Relaxed crystal structures

UNF (P4/nmm), relaxed in r2SCAN:
{"group": "P4/nmm", "origin": 2, "cell": {"a": 3.922, "c": 5.737}, "sites": [["U", "2c", 0.25, 0.25, 0.2014], ["N", "2a", 0.75, 0.25, 0], ["F", "2b", 0.75, 0.25, 0.5]]}

BiU2N2 (I4/mmm), relaxed in r2SCAN:
{"group": "I4/mmm", "cell": {"a": 3.933, "c": 12.626}, "sites": [["U", "4e", 0, 0, 0.3386], ["N", "4d", 0, 0.5, 0.25], ["Bi", "2a", 0, 0, 0]]}

UHfN2 (I41/amd), relaxed in r2SCAN:
{"group": "I4_1/amd", "origin": 2, "cell": {"a": 4.704, "c": 9.502}, "sites": [["Hf", "4a", 0, 0.75, 0.125], ["U", "4b", 0, 0.25, 0.375], ["N", "8e", 0, 0.25, 0.1154]]}

UHf4N5 (I4/m), relaxed in r2SCAN:
{"group": "I4/m", "cell": {"a": 7.264, "c": 4.616}, "sites": [["U", "2a", 0, 0, 0], ["Hf", "8h", 0.1985, 0.4051, 0], ["N", "2b", 0, 0, 0.5], ["N", "8h", 0.3042, 0.1023, 0]]}

U5N4F (P-1), relaxed in r2SCAN:
{"group": "P-1", "cell": {"a": 4.956, "b": 5.84, "c": 5.984, "alpha": 80.4, "beta": 70.28, "gamma": 66.61}, "sites": [["U", "1a", 0, 0, 0], ["U", "2i", 0.1914, 0.4136, 0.2032], ["U", "2i", 0.3947, 0.7978, 0.4129], ["N", "2i", 0.1037, 0.2029, 0.5997], ["N", "2i", 0.3025, 0.6008, 0.798], ["F", "1d", 0.5, 0, 0]]}

U5N4F (I4/m), no spin, relaxed in r2SCAN:
{"group": "I4/m", "cell": {"a": 7.67, "c": 4.866}, "sites": [["U", "2a", 0, 0, 0], ["U", "8h", 0.1927, 0.3938, 0], ["N", "8h", 0.098, 0.6985, 0], ["F", "2b", 0, 0, 0.5]]}

ThUN2 (I41/amd), relaxed in r2SCAN:
{"group": "I4_1/amd", "origin": 2, "cell": {"a": 5.09, "c": 9.999}, "sites": [["Th", "4a", 0, 0.75, 0.125], ["U", "4b", 0, 0.25, 0.375], ["N", "8e", 0, 0.25, 0.1337]]}

YbUN2 (I41/amd), relaxed in r2SCAN:
{"group": "I4_1/amd", "origin": 2, "cell": {"a": 4.855, "c": 9.796}, "sites": [["Yb", "4a", 0, 0.75, 0.125], ["U", "4b", 0, 0.25, 0.375], ["N", "8e", 0, 0.25, 0.1346]]}

UHfN2 (P42/mmc), relaxed in r2SCAN:
{"group": "P4_2/mmc", "cell": {"a": 6.672, "c": 4.699}, "sites": [["U", "4j", 0.251, 0, 0], ["Hf", "4m", 0.2553, 0.5, 0], ["N", "4l", 0.2736, 0, 0.5], ["N", "4k", 0.2656, 0.5, 0.5]]}

LuU2N3 (I4/mmm), relaxed in r2SCAN:
{"group": "I4/mmm", "cell": {"a": 3.425, "c": 43.504}, "sites": [["Lu", "2a", 0, 0, 0], ["Lu", "4e", 0, 0, 0.4469], ["U", "4e", 0, 0, 0.1094], ["U", "4e", 0, 0, 0.3347], ["U", "4e", 0, 0, 0.2218], ["N", "2b", 0, 0, 0.5], ["N", "4e", 0, 0, 0.0546], ["N", "4e", 0, 0, 0.3929], ["N", "4e", 0, 0, 0.1657], ["N", "4e", 0, 0, 0.2784]]}
